Nb2In5 (P4/mbm)

The starting structure is a guess, made by putting other elements into another crystal's structure, and relaxing or resizing it with learned potentials.

We optimised the atoms and lattice with plane-wave r2SCAN in our DFT code, keeping the symmetry. We then ran the hybrid HSE06 (our DFT code) and the hybrid HSE12s+SOC (our DFT code) on the result. For comparison we relaxed it with PBEsol (our DFT code).

Computing times, on virtual CPUs of a shared AMD EPYC server
Method | k-points | One run
r2SCAN (our DFT code) | 3×3×11 | 43 s on 1 CPU
r2SCAN (VASP) | 3×3×11 | not given
PBEsol (our DFT code) | 3×3×11 | 40 s on 1 CPU
OFR2 (VASP) | 3×3×11 | not given
r2SCAN+D3(BJ) (our DFT code) | 3×3×11 | 44 s on 1 CPU
HSE06 (our DFT code) | 3×3×10 | 89 s on 6 CPUs
HSE12s+SOC (our DFT code) | 3×3×10 | 6 min on 16 CPUs
One run is the wall time to compute the 14-atom cell from scratch, at fixed geometry with those k-points, plus any analysis of its bands, orbitals and charges, which differs between methods.

HSE06 tends to make a metal's bands too wide and its moments too large, so a GGA is often nearer to measurement. HSE12s+SOC tends to make a metal's bands too wide and its moments too large, so a GGA is often nearer to measurement. HSE12s is a refit of the screened hybrid HSE06, with more exact exchange of half the range. The density of states is a broadened average over interpolated bands, and can be 20% or more from the value at the Fermi level itself.

{"space_group": "P4/mbm (No. 127)", "abc_angstrom": [10.086, 10.086, 2.978], "angles": [90, 90, 90], "sites": [["Nb", "4g", 0.3202, 0.1798, 0], ["In", "2c", 0, 0.5, 0.5], ["In", "8j", 0.062, 0.2074, 0.5]]}

Property | Method and value
Formation energy (eV/atom) | r2SCAN gives −0.135, PBEsol gives −0.077
Volume per atom (Å³) | r2SCAN gives 21.64, PBEsol gives 21.08
Bulk modulus (GPa) | PBEsol gives 104
Density of states within 0.4 eV of E_F (states/eV per atom) | r2SCAN gives 0.41, HSE06 gives 0.34, PBEsol gives 0.44, HSE12s+SOC gives 0.35
Shear modulus (GPa) | PBEsol gives 63
Debye temperature from elasticity (K) | PBEsol gives 325
Highest phonon at Γ (cm⁻¹) | PBEsol gives 215

It has no band gap in r2SCAN, and the states at the Fermi level are mainly Nb d and In p. It has none in HSE06 or HSE12s+SOC either.

At 0 K, PBEsol finds no imaginary vibration at the zone centre.